Relaxed crystal structures

Ca3MoO6 (P21/c), relaxed in r2SCAN:
{"group": "P2_1/c", "cell": {"a": 5.51, "b": 5.809, "c": 9.708, "beta": 124.81}, "sites": [["Ca", "4e", 0.2603, 0.06, 0.7433], ["Ca", "2a", 0, 0, 0], ["Mo", "2d", 0.5, 0, 0.5], ["O", "4e", 0.159, 0.0541, 0.2752], ["O", "4e", 0.267, 0.6752, 0.0508], ["O", "4e", 0.405, 0.2247, 0.0721]]}
